Relaxed structures from a DFT study of interstitial H in amorphous Ga2O3

They can include metastable forms and reference structures, such as a clean host or a free molecule. Learned potentials proposed many of the starting structures, and made any amorphous part.

A periodic cell (72 Ga, 1 H and 108 O atoms, charge +1), relaxed in r2SCAN:
181
Lattice="12.9577 0 0 0 12.9577 0 0 0 12.9577" pbc="T T T"
O 3.496 0.461 0.012
Ga 9.094 2.098 0.082
O 11.743 12.358 0.135
O 1.536 5.271 0.333
O 8.031 7.18 0.255
O 10.386 9.082 0.344
Ga 8.009 11.917 0.377
O 4.929 10.92 0.595
Ga 0.574 12.003 0.641
Ga 3.936 2.093 0.704
O 2.293 2.897 0.75
O 0.098 7.763 0.718
O 2.886 8.126 0.664
O 9.167 0.477 0.808
O 10.577 3.033 0.761
O 8.043 3.414 0.848
Ga 6.255 3.801 0.869
O 11.391 5.576 0.949
O 5.774 8.269 0.927
Ga 9.607 4.692 0.972
Ga 1.397 8.745 1.536
O 6.196 5.477 1.65
O 0.994 10.476 1.61
Ga 10.647 12.506 1.674
Ga 4.284 8.288 1.914
O 9.196 11.21 1.856
O 6.867 12.343 1.871
O 5.302 2.441 1.993
Ga 1.574 4.237 1.965
Ga 12.342 6.649 2.064
Ga 8.017 7.088 2.086
Ga 10.365 9.592 2.186
O 0.646 12.858 2.261
Ga 11.343 2.852 2.404
O 9.075 5.609 2.44
Ga 5.423 11.214 2.372
O 0.242 2.931 2.493
O 11.536 11.038 2.623
O 11.008 1.031 2.807
O 8.951 8.558 2.798
O 0.811 5.835 2.89
O 11.66 8.132 2.969
O 4.374 9.778 3.012
O 4.61 12.759 3.012
O 4.101 6.875 3.061
Ga 5.889 1.171 3.174
O 2.946 4.411 3.196
Ga 0.709 1.376 3.315
O 1.898 8.374 3.322
Ga 0.369 11.218 3.292
Ga 8.126 12.102 3.276
Ga 5.675 5.947 3.353
O 10.833 3.89 3.73
O 7.1 7.06 3.702
O 7.625 0.948 3.832
Ga 2.376 6.429 3.751
O 2.413 1.497 3.992
O 2.156 11.385 4.046
O 6.938 10.945 4.063
Ga 9.44 4.903 4.191
Ga 2.905 9.693 4.16
Ga 3.505 3.051 4.306
Ga 3.272 12.834 4.26
O 9.709 12.147 4.432
Ga 10.925 0.613 4.618
O 7.963 3.848 4.574
Ga 8.726 7.991 4.582
H 10.034 11.231 4.569
O 4.992 1.937 4.7
Ga 11.814 8.667 4.702
O 12.775 0.531 4.784
O 5.283 4.876 4.787
O 12.946 10.141 4.811
O 10.132 9.428 5.04
Ga 8.293 2.094 5.148
O 9.754 6.502 5.093
O 2.634 6.609 5.554
O 9.978 1.692 5.722
Ga 7.284 10.684 5.827
O 4.174 12.584 5.841
O 2.942 3.779 5.872
Ga 6.583 4.091 5.901
O 7.732 8.693 5.918
O 3.526 9.543 5.861
Ga 3.995 5.448 6.112
Ga 5.56 1.005 6.343
O 12.8 2.863 6.295
O 11.862 7.796 6.301
O 6.965 2.317 6.431
Ga 0.438 1.061 6.542
O 10.224 4.365 6.554
Ga 10.989 6.085 6.617
Ga 0.457 10.505 6.594
O 6.761 12.562 6.627
Ga 4.408 10.963 6.666
O 4.828 7.114 6.77
Ga 6.289 8.184 6.913
Ga 10.157 9.826 6.853
O 5.927 10.039 6.918
O 8.796 11.08 6.85
O 1.189 12.144 6.87
O 1.327 8.952 7.046
O 12.809 5.641 7.073
Ga 3.141 8.071 7.071
Ga 11.03 2.685 7.174
O 7.352 5.132 7.202
O 4.901 4.264 7.332
O 11.67 10.845 7.301
O 2.08 1.511 7.364
O 11.827 0.833 7.531
Ga 3.364 2.958 7.504
Ga 0.421 7.363 7.483
Ga 0.528 4.023 7.586
O 4.619 1.551 7.891
Ga 7.949 12.317 8.018
Ga 9.029 4.713 8.068
Ga 2.465 12.812 8.078
O 2.18 6.887 8.226
O 3.778 11.532 8.289
O 9.543 2.863 8.427
O 2.192 4.139 8.416
O 10.221 6.193 8.397
O 9.821 8.894 8.362
Ga 11.282 12.311 8.4
Ga 6.141 4.716 8.702
O 6.918 7.979 8.665
O 12.263 3.282 8.803
O 4.149 8.728 8.805
O 9.554 12.942 8.848
O 12.554 7.925 9.081
Ga 8.234 9.151 9.286
O 7.124 0.599 9.418
O 7.575 10.885 9.35
Ga 2.74 5.651 9.509
Ga 10.704 7.591 9.536
Ga 5.456 1.508 9.588
O 7.867 4.877 9.556
O 4.808 5.88 9.614
Ga 5.377 7.662 9.686
Ga 3.686 10.282 9.655
O 1.655 12.718 9.706
Ga 9.405 1.671 9.763
O 1.866 9.952 9.811
O 5.572 3.331 9.903
O 11.924 11.768 10.082
Ga 0.967 8.364 10.25
Ga 12.531 2.559 10.436
Ga 0.716 11.231 10.544
O 4.252 0.53 10.594
O 9.188 8.383 10.682
Ga 7.596 12.179 10.654
O 11.063 1.409 10.775
O 2.929 4.422 10.948
O 2.027 6.987 10.878
O 4.732 10.674 11.094
Ga 2.411 0.61 11.238
O 1.239 2.069 11.205
Ga 8.158 4.317 11.234
O 8.563 2.435 11.267
Ga 4.807 4.47 11.321
O 11.479 7.05 11.291
O 5.981 8.074 11.354
Ga 10.941 12.593 11.438
O 12.711 4.09 11.534
O 0.04 9.52 11.456
O 9.201 12.059 11.574
O 6.634 5.005 12.005
O 9.677 4.968 12.05
Ga 11.518 5.364 12.045
O 1.431 12.079 12.047
Ga 1.609 3.739 12.096
O 6.645 12.663 12.126
Ga 4.801 12.298 12.169
Ga 11.884 8.472 12.426
Ga 8.745 8.699 12.428
O 4.4 6.006 12.477
Ga 5.736 9.615 12.456
O 5.02 3.119 12.595
Ga 2.671 6.552 12.579
O 7.574 10.13 12.598
Ga 6.135 6.705 12.798

A periodic cell (72 Ga, 1 H and 108 O atoms, charge +1), relaxed in HSE06:
181
Lattice="12.9577 0 0 0 12.9577 0 0 0 12.9577" pbc="T T T"
Ga 9.092 2.098 0.091
O 11.736 12.358 0.145
O 1.557 5.269 0.335
O 8.023 7.197 0.262
O 10.384 9.075 0.344
Ga 8.008 11.915 0.376
O 4.919 10.919 0.572
Ga 3.942 2.095 0.691
O 2.302 2.899 0.745
O 0.089 7.766 0.728
O 2.88 8.116 0.661
Ga 0.56 11.996 0.652
O 9.16 0.478 0.815
O 10.566 3.033 0.779
O 8.039 3.421 0.829
Ga 6.253 3.803 0.869
O 5.76 8.271 0.908
Ga 9.61 4.69 0.974
O 11.39 5.583 0.951
Ga 1.399 8.738 1.533
O 6.184 5.472 1.647
O 0.989 10.466 1.609
Ga 10.642 12.506 1.681
Ga 4.28 8.28 1.903
O 9.199 11.213 1.857
O 6.864 12.314 1.865
O 5.313 2.422 1.97
Ga 1.583 4.231 1.963
Ga 12.346 6.644 2.071
Ga 8.033 7.102 2.087
Ga 10.367 9.591 2.182
Ga 5.403 11.217 2.341
O 0.64 12.842 2.274
Ga 11.355 2.853 2.408
O 9.065 5.609 2.432
O 0.252 2.918 2.49
O 11.537 11.029 2.619
O 11.014 1.033 2.808
O 8.967 8.559 2.812
O 0.823 5.833 2.882
O 11.662 8.123 2.978
O 4.376 9.774 2.993
O 4.609 12.754 3.006
O 4.103 6.87 3.052
Ga 5.879 1.169 3.171
O 2.946 4.396 3.201
Ga 0.706 1.364 3.317
Ga 5.681 5.954 3.348
O 1.911 8.372 3.313
Ga 0.371 11.196 3.29
Ga 8.118 12.095 3.272
O 10.848 3.925 3.705
Ga 2.383 6.423 3.747
O 7.101 7.071 3.686
O 7.618 0.947 3.814
O 2.408 1.48 3.991
O 2.161 11.372 4.041
O 6.945 10.954 4.078
Ga 9.446 4.914 4.18
Ga 2.918 9.687 4.151
Ga 3.486 3.033 4.309
Ga 3.274 12.824 4.255
O 9.714 12.151 4.421
Ga 10.924 0.617 4.617
O 7.982 3.852 4.575
Ga 8.722 7.994 4.595
H 10.034 11.241 4.568
O 4.977 1.926 4.686
Ga 11.808 8.663 4.706
O 12.768 0.556 4.793
O 5.308 4.895 4.793
O 12.938 10.14 4.816
Ga 8.288 2.093 5.127
O 9.743 6.501 5.099
O 10.134 9.421 5.064
O 2.65 6.598 5.545
O 9.974 1.704 5.702
Ga 7.278 10.703 5.835
O 4.18 12.576 5.83
O 2.96 3.775 5.872
Ga 6.6 4.098 5.895
O 7.715 8.706 5.912
O 3.519 9.54 5.857
Ga 4.013 5.447 6.108
Ga 5.556 1.005 6.336
O 12.798 2.868 6.322
O 11.886 7.763 6.281
O 6.956 2.318 6.396
Ga 0.429 1.068 6.553
O 10.232 4.368 6.567
Ga 10.994 6.081 6.625
Ga 0.445 10.501 6.598
O 6.765 12.575 6.633
Ga 4.39 10.962 6.664
O 4.83 7.127 6.763
Ga 6.279 8.209 6.916
Ga 10.145 9.844 6.864
O 5.916 10.057 6.914
O 8.791 11.096 6.856
O 1.167 12.142 6.878
O 12.805 5.636 7.112
Ga 3.141 8.065 7.064
O 1.323 8.954 7.054
Ga 11.028 2.687 7.17
O 7.358 5.109 7.216
O 4.899 4.274 7.335
O 11.662 10.846 7.316
O 2.077 1.503 7.37
O 11.813 0.831 7.527
Ga 3.363 2.96 7.503
Ga 0.423 7.361 7.49
Ga 0.521 4.022 7.617
O 4.624 1.566 7.879
Ga 7.942 12.327 8.029
Ga 9.034 4.71 8.076
Ga 2.433 12.802 8.088
O 2.185 6.882 8.216
O 3.746 11.522 8.28
O 9.56 2.865 8.432
O 2.196 4.137 8.417
O 10.215 6.198 8.398
O 9.818 8.892 8.358
Ga 11.278 12.316 8.41
Ga 6.142 4.705 8.704
O 6.912 7.999 8.662
O 12.273 3.266 8.826
O 4.147 8.725 8.805
O 9.551 12.953 8.864
O 12.555 7.923 9.086
Ga 8.237 9.153 9.287
O 7.101 0.585 9.418
O 7.597 10.891 9.357
Ga 2.748 5.654 9.501
Ga 10.705 7.591 9.533
Ga 5.446 1.505 9.579
O 7.87 4.855 9.561
O 4.813 5.882 9.608
Ga 5.379 7.663 9.683
Ga 3.68 10.278 9.65
O 1.649 12.712 9.721
Ga 9.446 1.683 9.774
O 1.866 9.951 9.841
O 5.564 3.328 9.902
O 11.924 11.773 10.089
Ga 0.961 8.366 10.258
Ga 12.543 2.56 10.459
O 4.243 0.529 10.583
Ga 0.713 11.23 10.561
O 9.195 8.392 10.68
Ga 7.605 12.189 10.654
O 11.082 1.404 10.788
O 2.93 4.437 10.948
O 2.024 6.99 10.872
O 4.732 10.673 11.08
Ga 2.409 0.61 11.244
O 1.253 2.076 11.208
Ga 8.16 4.314 11.243
O 8.588 2.435 11.269
Ga 4.81 4.476 11.317
O 11.478 7.045 11.291
O 5.984 8.077 11.346
Ga 10.942 12.59 11.447
O 0.026 9.513 11.458
O 12.713 4.088 11.553
O 9.201 12.074 11.582
O 6.637 5.011 11.999
Ga 1.619 3.745 12.098
O 9.68 4.964 12.057
Ga 11.518 5.364 12.052
O 1.412 12.091 12.06
Ga 4.803 12.296 12.148
O 6.644 12.653 12.122
Ga 11.879 8.462 12.43
Ga 8.745 8.704 12.423
Ga 5.74 9.617 12.443
O 4.406 6.015 12.459
O 5.017 3.136 12.595
Ga 2.678 6.55 12.565
O 7.576 10.131 12.594
Ga 6.138 6.708 12.791
O 3.508 0.466 12.95

A periodic cell (72 Ga and 108 O atoms), relaxed in r2SCAN:
180
Lattice="12.9577 0 0 0 12.9577 0 0 0 12.9577" pbc="T T T"
O 3.503 0.449 0.019
Ga 9.094 2.071 0.134
O 11.709 12.385 0.227
O 1.553 5.29 0.32
O 8.032 7.169 0.252
O 10.393 8.987 0.319
Ga 8.069 11.89 0.37
O 4.938 10.912 0.594
Ga 3.944 2.087 0.694
O 2.327 2.925 0.736
O 10.569 3.077 0.719
O 0.126 7.753 0.694
O 2.912 8.128 0.655
Ga 0.523 11.986 0.673
O 8.038 3.421 0.849
Ga 6.248 3.8 0.873
Ga 9.574 4.713 0.939
O 5.798 8.276 0.924
O 9.169 0.497 0.951
O 11.403 5.561 0.952
Ga 1.417 8.736 1.526
O 6.185 5.475 1.65
O 1.077 10.468 1.602
O 9.213 11.094 1.708
O 6.893 12.312 1.837
Ga 4.306 8.314 1.908
Ga 10.604 12.488 1.894
O 5.273 2.475 1.997
Ga 1.621 4.276 1.954
Ga 12.355 6.66 2.047
Ga 8.021 7.106 2.091
Ga 10.354 9.593 2.148
Ga 11.42 2.988 2.323
O 0.79 12.813 2.286
O 9.073 5.609 2.427
Ga 5.438 11.249 2.375
O 0.305 3.029 2.49
O 11.621 10.955 2.544
O 11.401 1.158 2.728
O 8.971 8.537 2.811
O 0.834 5.87 2.876
O 11.667 8.116 2.952
O 4.396 9.798 3.012
O 4.581 12.794 3.006
O 4.111 6.901 3.056
Ga 5.781 1.258 3.249
O 2.961 4.445 3.218
Ga 0.55 1.362 3.267
O 1.918 8.387 3.321
Ga 0.4 11.18 3.292
Ga 8.102 12.181 3.262
Ga 5.672 5.954 3.355
O 10.766 3.806 3.744
O 7.104 7.052 3.702
Ga 2.385 6.464 3.751
O 9.808 12.443 3.826
O 7.477 0.994 3.89
O 2.296 1.504 4.002
O 6.918 11.004 4.051
O 2.16 11.362 4.095
Ga 9.415 4.893 4.169
Ga 2.936 9.693 4.166
Ga 3.208 12.863 4.239
Ga 3.346 3.048 4.348
Ga 10.897 0.746 4.53
O 7.941 3.851 4.587
Ga 8.759 7.987 4.603
O 4.873 1.996 4.75
Ga 11.822 8.656 4.682
O 12.731 0.523 4.824
O 5.279 4.925 4.815
O 12.952 10.124 4.822
O 9.735 6.46 5.107
O 10.138 9.322 5.076
Ga 8.257 2.094 5.17
O 2.634 6.644 5.554
O 9.934 1.67 5.767
Ga 7.28 10.701 5.796
O 4.147 12.608 5.818
O 2.876 3.829 5.915
Ga 6.562 4.111 5.904
O 7.704 8.721 5.886
O 3.558 9.552 5.869
Ga 3.98 5.471 6.122
O 11.956 7.697 6.221
O 12.772 2.855 6.322
Ga 5.515 1.025 6.353
O 6.916 2.337 6.444
Ga 0.41 1.047 6.542
O 10.226 4.342 6.587
Ga 11.008 6.057 6.607
Ga 0.457 10.507 6.595
Ga 4.419 11.001 6.654
O 8.813 11.193 6.745
O 6.709 12.583 6.65
O 4.829 7.13 6.787
Ga 10.143 9.914 6.805
Ga 6.281 8.215 6.904
O 5.938 10.073 6.926
O 1.184 12.143 6.89
O 12.81 5.606 7.143
Ga 3.152 8.1 7.086
O 1.345 8.963 7.069
Ga 11.015 2.664 7.215
O 7.343 5.129 7.216
O 4.872 4.277 7.344
O 11.677 10.857 7.325
O 2.058 1.522 7.365
Ga 3.343 2.971 7.523
Ga 0.447 7.341 7.455
O 11.842 0.847 7.61
Ga 0.52 3.988 7.623
O 4.585 1.557 7.913
Ga 7.943 12.348 8
Ga 9.028 4.714 8.077
Ga 2.454 12.827 8.087
O 2.202 6.874 8.211
O 9.823 8.938 8.309
O 3.779 11.549 8.283
O 10.205 6.217 8.372
Ga 11.284 12.313 8.44
O 9.531 2.857 8.469
O 2.175 4.119 8.469
Ga 6.138 4.714 8.703
O 6.919 7.995 8.655
O 12.248 3.281 8.844
O 4.151 8.741 8.808
O 9.547 12.943 8.86
O 12.562 7.94 9.045
Ga 8.252 9.154 9.259
O 7.618 10.898 9.324
O 7.111 0.596 9.422
Ga 2.747 5.65 9.511
Ga 10.717 7.608 9.497
Ga 5.449 1.503 9.596
O 7.866 4.873 9.565
O 4.814 5.883 9.615
Ga 5.381 7.666 9.677
Ga 3.689 10.302 9.65
O 1.663 12.711 9.723
Ga 9.421 1.656 9.803
O 1.874 9.962 9.822
O 5.575 3.33 9.902
O 11.911 11.771 10.13
Ga 0.971 8.367 10.225
Ga 12.54 2.545 10.462
O 4.252 0.526 10.606
O 9.213 8.368 10.643
Ga 0.711 11.23 10.564
Ga 7.601 12.172 10.652
O 11.076 1.405 10.809
O 2.039 6.996 10.863
O 2.945 4.43 10.956
O 4.744 10.678 11.085
O 1.256 2.068 11.213
Ga 8.158 4.293 11.237
Ga 2.408 0.594 11.265
O 8.573 2.418 11.306
Ga 4.819 4.464 11.325
O 11.517 7.024 11.254
O 5.969 8.061 11.351
O 0.038 9.507 11.437
Ga 10.967 12.606 11.523
O 12.721 4.078 11.557
O 9.197 12.151 11.605
O 6.639 4.999 12.006
O 9.667 5.004 12.027
Ga 11.52 5.355 12.04
Ga 1.624 3.745 12.097
O 1.386 12.093 12.07
O 6.658 12.651 12.128
Ga 4.819 12.295 12.176
Ga 11.9 8.44 12.404
Ga 8.756 8.674 12.396
Ga 5.754 9.617 12.443
O 4.41 5.997 12.483
O 7.59 10.116 12.491
O 5.044 3.095 12.579
Ga 2.688 6.565 12.566
Ga 6.141 6.701 12.801

A periodic cell (72 Ga and 108 O atoms), relaxed in HSE06:
180
Lattice="12.9577 0 0 0 12.9577 0 0 0 12.9577" pbc="T T T"
O 3.514 0.453 0
Ga 9.095 2.075 0.144
O 11.701 12.383 0.235
O 1.573 5.287 0.322
O 8.024 7.187 0.258
O 10.391 8.985 0.318
Ga 8.069 11.886 0.366
O 4.934 10.912 0.576
Ga 3.95 2.088 0.679
O 2.338 2.928 0.729
O 10.558 3.079 0.75
O 0.118 7.753 0.706
O 2.904 8.12 0.654
Ga 0.51 11.981 0.684
O 8.033 3.428 0.828
O 9.166 0.496 0.949
Ga 6.246 3.802 0.872
Ga 9.577 4.714 0.944
O 5.782 8.276 0.906
O 11.399 5.573 0.951
Ga 1.416 8.73 1.524
O 6.168 5.469 1.644
O 1.06 10.458 1.603
O 9.216 11.097 1.703
O 6.893 12.291 1.83
Ga 4.301 8.306 1.899
Ga 10.597 12.49 1.898
O 5.284 2.455 1.974
Ga 1.632 4.269 1.952
Ga 12.358 6.651 2.058
Ga 8.034 7.125 2.091
Ga 10.354 9.597 2.143
Ga 11.435 2.995 2.338
O 0.767 12.799 2.299
O 9.054 5.612 2.418
Ga 5.426 11.248 2.352
O 0.32 3.012 2.483
O 11.614 10.952 2.55
O 11.391 1.168 2.741
O 8.988 8.54 2.825
O 0.847 5.865 2.869
O 4.111 6.895 3.047
O 11.671 8.105 2.962
O 4.398 9.793 2.996
O 4.582 12.785 3
Ga 5.776 1.249 3.238
O 2.964 4.429 3.22
Ga 0.553 1.353 3.273
Ga 5.677 5.961 3.347
O 1.93 8.385 3.312
Ga 0.397 11.162 3.292
Ga 8.097 12.179 3.254
O 10.826 3.908 3.716
Ga 2.391 6.457 3.748
O 7.099 7.069 3.683
O 9.803 12.445 3.817
O 7.477 0.999 3.865
O 2.299 1.489 3.998
O 6.924 11.016 4.058
O 2.164 11.353 4.086
Ga 9.425 4.913 4.157
Ga 2.946 9.689 4.155
Ga 3.214 12.853 4.235
Ga 3.341 3.032 4.346
Ga 10.899 0.732 4.532
O 7.97 3.856 4.584
Ga 8.755 7.995 4.616
O 4.866 1.978 4.732
Ga 11.82 8.649 4.687
O 12.73 0.544 4.833
O 5.307 4.939 4.816
O 12.945 10.121 4.828
Ga 8.254 2.091 5.148
O 9.718 6.464 5.121
O 10.143 9.307 5.106
O 2.651 6.629 5.545
O 9.937 1.691 5.734
Ga 7.273 10.723 5.8
O 4.155 12.599 5.807
O 2.9 3.818 5.91
Ga 6.588 4.121 5.894
O 7.683 8.738 5.876
O 3.545 9.548 5.863
Ga 4 5.467 6.116
O 11.981 7.66 6.199
Ga 5.515 1.025 6.344
O 6.911 2.341 6.407
O 12.774 2.86 6.351
Ga 0.403 1.053 6.554
O 10.235 4.346 6.603
Ga 11.011 6.053 6.617
Ga 0.444 10.501 6.601
O 6.726 12.6 6.646
Ga 4.393 10.996 6.653
O 4.831 7.144 6.777
Ga 10.133 9.924 6.819
O 8.806 11.197 6.758
Ga 6.269 8.242 6.905
O 5.924 10.094 6.917
O 1.163 12.14 6.897
Ga 3.148 8.089 7.076
O 1.337 8.963 7.077
Ga 11.015 2.666 7.209
O 7.351 5.108 7.229
O 12.801 5.603 7.191
O 4.873 4.287 7.346
O 11.668 10.859 7.339
O 2.056 1.511 7.375
Ga 3.344 2.972 7.519
Ga 0.446 7.338 7.466
O 11.823 0.842 7.6
Ga 0.512 3.988 7.657
O 4.594 1.571 7.897
Ga 7.938 12.355 8.01
Ga 9.035 4.71 8.086
Ga 2.422 12.815 8.1
O 2.204 6.871 8.204
O 9.82 8.936 8.312
O 3.746 11.54 8.277
O 10.199 6.222 8.375
O 9.549 2.856 8.472
O 2.182 4.119 8.464
Ga 11.279 12.316 8.451
O 6.912 8.018 8.65
Ga 6.139 4.702 8.704
O 4.147 8.739 8.807
O 12.259 3.259 8.869
O 9.543 12.953 8.877
O 12.56 7.94 9.052
Ga 8.253 9.158 9.261
O 7.634 10.903 9.331
O 7.088 0.583 9.418
Ga 2.756 5.653 9.502
Ga 10.714 7.608 9.498
Ga 5.438 1.5 9.586
O 7.869 4.847 9.569
O 4.819 5.886 9.607
Ga 3.681 10.295 9.647
Ga 5.381 7.667 9.672
O 1.653 12.704 9.74
Ga 9.46 1.669 9.813
O 1.871 9.961 9.85
O 5.566 3.326 9.899
O 11.91 11.774 10.138
Ga 0.964 8.369 10.233
Ga 12.55 2.543 10.488
O 4.241 0.526 10.595
O 9.215 8.374 10.642
Ga 0.706 11.227 10.584
Ga 7.608 12.184 10.65
O 11.093 1.399 10.825
O 2.035 6.998 10.858
O 2.945 4.443 10.953
O 4.738 10.675 11.076
O 1.268 2.074 11.218
Ga 8.16 4.29 11.247
Ga 2.404 0.593 11.272
O 8.597 2.418 11.309
Ga 4.821 4.47 11.32
O 11.513 7.021 11.256
O 5.971 8.064 11.342
O 0.026 9.5 11.442
Ga 10.965 12.599 11.532
O 12.722 4.076 11.577
O 9.195 12.155 11.61
O 6.64 5.006 11.998
O 9.671 4.996 12.036
Ga 11.52 5.355 12.047
Ga 1.633 3.751 12.097
O 1.369 12.102 12.084
O 6.655 12.641 12.122
Ga 4.82 12.29 12.158
Ga 11.896 8.429 12.411
Ga 8.756 8.678 12.393
Ga 5.757 9.618 12.432
O 4.414 6.007 12.463
O 7.59 10.114 12.491
O 5.042 3.111 12.578
Ga 2.692 6.564 12.554
Ga 6.141 6.705 12.792

A periodic cell (72 Ga, 1 H and 108 O atoms, charge +1), relaxed in r2SCAN:
181
Lattice="12.9577 0 0 0 12.9577 0 0 0 12.9577" pbc="T T T"
O 3.493 0.453 0.013
Ga 9.082 2.079 0.165
O 11.701 12.38 0.21
O 1.539 5.289 0.304
O 8.048 7.157 0.263
O 10.391 8.994 0.32
Ga 8.063 11.896 0.369
O 4.939 10.909 0.596
Ga 0.516 11.971 0.643
Ga 3.939 2.088 0.694
O 2.316 2.923 0.721
O 0.132 7.756 0.683
O 2.923 8.118 0.655
O 10.563 3.082 0.763
O 9.173 0.49 0.949
O 8.038 3.43 0.886
Ga 6.247 3.801 0.883
Ga 9.576 4.723 0.932
O 11.41 5.562 0.942
O 5.812 8.278 0.927
Ga 1.428 8.728 1.516
O 1.081 10.46 1.574
O 6.2 5.48 1.658
O 9.203 11.094 1.718
O 6.891 12.323 1.838
Ga 1.634 4.28 1.939
Ga 4.317 8.312 1.906
Ga 10.608 12.483 1.885
O 5.265 2.473 2.004
Ga 12.365 6.661 2.036
Ga 8.039 7.08 2.103
Ga 10.35 9.586 2.15
O 0.774 12.793 2.264
Ga 11.426 3.004 2.356
Ga 5.446 11.24 2.376
O 0.316 3.039 2.518
O 9.114 5.589 2.452
O 11.622 10.948 2.53
O 11.389 1.166 2.731
O 8.981 8.519 2.819
O 0.843 5.867 2.869
O 11.676 8.111 2.951
O 4.402 9.793 3.012
O 4.588 12.781 3.009
O 4.123 6.906 3.064
Ga 5.793 1.24 3.237
Ga 0.58 1.349 3.218
O 2.974 4.442 3.203
O 1.918 8.39 3.316
Ga 0.408 11.147 3.262
Ga 8.112 12.163 3.253
Ga 5.679 5.955 3.36
Ga 2.392 6.473 3.742
O 7.128 7.027 3.718
O 10.907 3.855 3.837
O 9.816 12.424 3.837
O 7.486 0.978 3.894
O 2.307 1.5 3.986
O 6.92 10.993 4.04
O 2.157 11.359 4.082
Ga 9.458 4.873 4.185
Ga 2.944 9.691 4.164
Ga 3.214 12.854 4.231
Ga 3.375 3.046 4.328
Ga 10.886 0.74 4.525
O 7.984 3.832 4.602
Ga 8.77 7.971 4.61
O 4.884 1.983 4.745
Ga 11.83 8.65 4.679
O 12.736 0.599 4.813
O 5.288 4.91 4.812
O 12.953 10.126 4.816
O 9.739 6.439 5.139
O 10.146 9.31 5.08
Ga 8.24 2.066 5.187
H 12.622 3.416 5.436
O 2.633 6.639 5.547
O 9.936 1.677 5.774
Ga 7.286 10.672 5.778
O 4.118 12.616 5.833
O 2.869 3.823 5.895
Ga 6.583 4.114 5.895
O 7.715 8.708 5.891
O 3.558 9.556 5.869
Ga 3.983 5.472 6.111
O 11.965 7.696 6.225
O 12.775 2.952 6.277
Ga 5.498 1.025 6.356
Ga 0.447 0.935 6.519
O 6.903 2.34 6.456
O 10.25 4.324 6.648
Ga 10.986 6.079 6.633
Ga 0.468 10.501 6.586
Ga 4.431 11.001 6.652
O 8.81 11.196 6.722
O 6.688 12.585 6.663
O 4.832 7.124 6.779
Ga 10.151 9.929 6.798
Ga 6.285 8.206 6.902
O 5.945 10.064 6.914
O 1.217 12.135 6.892
O 12.802 5.611 7.146
Ga 3.162 8.101 7.085
O 1.353 8.969 7.071
O 7.339 5.131 7.219
O 2.005 1.553 7.346
Ga 10.916 2.625 7.302
O 4.856 4.277 7.347
O 11.685 10.897 7.295
O 11.853 0.884 7.54
Ga 3.339 2.986 7.508
Ga 0.454 7.355 7.457
Ga 0.523 4.056 7.731
O 4.536 1.534 7.923
Ga 7.945 12.339 7.985
Ga 9.01 4.734 8.105
Ga 2.517 12.868 8.08
O 2.205 6.864 8.196
O 9.839 8.964 8.312
O 3.8 11.553 8.284
O 10.196 6.232 8.389
Ga 11.288 12.345 8.415
O 9.475 2.858 8.531
O 2.186 4.124 8.49
Ga 6.124 4.722 8.702
O 6.925 7.997 8.652
O 9.556 0.004 8.802
O 12.249 3.2 8.793
O 4.152 8.74 8.807
O 12.568 7.94 9.046
Ga 8.256 9.158 9.252
O 7.612 10.904 9.306
O 7.156 0.632 9.443
Ga 2.775 5.682 9.523
Ga 10.719 7.632 9.509
Ga 5.454 1.512 9.604
O 7.846 4.902 9.578
O 4.812 5.896 9.616
Ga 3.693 10.305 9.648
Ga 5.391 7.677 9.682
O 1.683 12.739 9.697
Ga 9.297 1.614 9.833
O 1.875 9.974 9.811
O 5.572 3.336 9.899
O 11.924 11.815 10.099
Ga 0.969 8.385 10.232
Ga 12.501 2.528 10.473
Ga 0.718 11.254 10.531
O 4.259 0.531 10.606
O 9.211 8.379 10.642
Ga 7.573 12.144 10.657
O 11.029 1.414 10.794
O 2.05 7.015 10.86
O 2.947 4.441 10.957
O 4.75 10.679 11.082
O 1.233 2.073 11.201
Ga 8.15 4.3 11.242
Ga 2.407 0.608 11.257
O 8.536 2.427 11.347
Ga 4.82 4.463 11.338
O 11.514 7.043 11.255
O 5.98 8.06 11.356
O 0.026 9.532 11.425
O 12.709 4.098 11.498
Ga 10.961 12.614 11.507
O 9.186 12.176 11.579
O 6.638 4.997 12.02
O 9.672 4.995 12.024
Ga 11.52 5.372 12.032
O 1.38 12.107 12.045
Ga 1.614 3.749 12.077
O 6.648 12.65 12.129
Ga 4.809 12.291 12.183
Ga 11.901 8.461 12.405
Ga 8.754 8.671 12.4
Ga 5.758 9.618 12.444
O 4.413 5.996 12.49
O 7.595 10.124 12.48
O 5.046 3.093 12.585
Ga 2.69 6.562 12.562
Ga 6.146 6.701 12.809
